Relaxed crystal structures

Ba4TiP4 (P-43n), relaxed in r2SCAN:
{"group": "P-43n", "cell": {"a": 13.232}, "sites": [["Ba", "8e", 0.3507, 0.3507, 0.3507], ["Ba", "24i", 0.3509, 0.1363, 0.091], ["Ti", "2a", 0, 0, 0], ["Ti", "6c", 0.25, 0.5, 0], ["P", "8e", 0.1045, 0.1045, 0.1045], ["P", "24i", 0.1034, 0.3499, 0.3892]]}

K2TiP2 (I-42d), relaxed in r2SCAN:
{"group": "I-42d", "cell": {"a": 6.82, "c": 11.784}, "sites": [["Ti", "4a", 0, 0, 0], ["P", "8d", 0.1202, 0.25, 0.125], ["K", "8d", 0.607, 0.25, 0.125]]}

K2TiP2 (P-4m2), relaxed in r2SCAN:
{"group": "P-4m2", "cell": {"a": 4.184, "c": 7.475}, "sites": [["Ti", "1a", 0, 0, 0], ["P", "2g", 0, 0.5, 0.1683], ["K", "2g", 0, 0.5, 0.6478]]}
